Relaxed structures from a DFT study of gaseous Al2Me6; name: trimethylaluminium dimer

They can include metastable forms and fragments. An ion may have rearranged or come apart. Learned potentials proposed many of the starting structures.

The neutral form of (AlMe3)2 (2 Al, 6 C and 18 H atoms, singlet), relaxed in ωB97X-D3(BJ):
26
pbc="F F F"
Al 1.248 0.017 -0.296
C 2.691 -0.289 0.985
H 2.309 -0.479 2.002
H 3.31 -1.158 0.701
H 3.371 0.578 1.047
C 0.109 1.597 0.556
H 0.353 1.658 1.627
H 0.857 2.205 0.013
H -0.812 2.186 0.394
C 1.556 0.385 -2.193
H 2.163 1.296 -2.336
H 0.618 0.529 -2.756
H 2.104 -0.44 -2.682
Al -1.252 -0.012 0.278
C -2.365 0.337 -1.292
H -1.771 0.499 -2.207
H -2.994 1.234 -1.152
H -3.053 -0.501 -1.497
C -0.003 -1.69 -0.1
H 0.708 -2.092 -0.845
H -0.96 -2.111 -0.461
H 0.224 -2.173 0.862
C -1.984 -0.342 2.059
H -2.647 -1.225 2.07
H -1.193 -0.519 2.807
H -2.586 0.511 2.416

The cation of (AlMe3)2 (2 Al, 6 C and 18 H atoms, charge +1, doublet), relaxed in ωB97X-D3(BJ):
26
pbc="F F F"
Al 1.093 -0.004 0.098
C 2.891 -0.084 0.806
H 2.806 -0.225 1.899
H 3.463 -0.93 0.397
H 3.453 0.844 0.624
C -0.014 1.632 0.489
H 0.342 1.876 1.505
H 0.513 2.302 -0.216
H -1.045 2.034 0.455
C 1.722 0.282 -2.08
H 2.28 1.224 -2.045
H 0.668 0.316 -2.39
H 2.291 -0.63 -2.286
Al -1.48 -0.044 0.261
C -2.302 0.171 -1.478
H -1.595 0.286 -2.316
H -2.958 1.057 -1.493
H -2.94 -0.696 -1.719
C 0.009 -1.702 0.054
H 0.521 -2.157 -0.814
H -1.018 -2.1 -0.053
H 0.396 -2.196 0.963
C -2.16 -0.277 2.052
H -2.789 -1.179 2.129
H -1.357 -0.376 2.802
H -2.787 0.576 2.358

The anion of (AlMe3)2 (2 Al, 6 C and 18 H atoms, charge -1, doublet), relaxed in ωB97X-D3(BJ):
26
pbc="F F F"
Al 0.857 -1.08 0.342
C -0.33 -2.386 1.28
H -0.788 -1.953 2.188
H -1.154 -2.736 0.632
H 0.245 -3.279 1.594
C 1.561 -1.738 -1.41
H 0.752 -2.085 -2.079
H 2.25 -2.591 -1.256
H 2.121 -0.955 -1.952
C 2.25 -0.263 1.52
H 1.813 0.186 2.43
H 2.816 0.532 1.002
H 2.981 -1.029 1.848
Al -0.856 1.079 -0.341
C -0.072 2.662 0.595
H -0.672 3.571 0.392
H -0.043 2.524 1.691
H 0.961 2.869 0.263
C -0.758 1.188 -2.335
H 0.27 1.383 -2.689
H -1.399 2.009 -2.713
H -1.1 0.255 -2.819
C -2.651 0.537 0.351
H -3.405 1.32 0.133
H -2.644 0.382 1.445
H -3.008 -0.401 -0.111
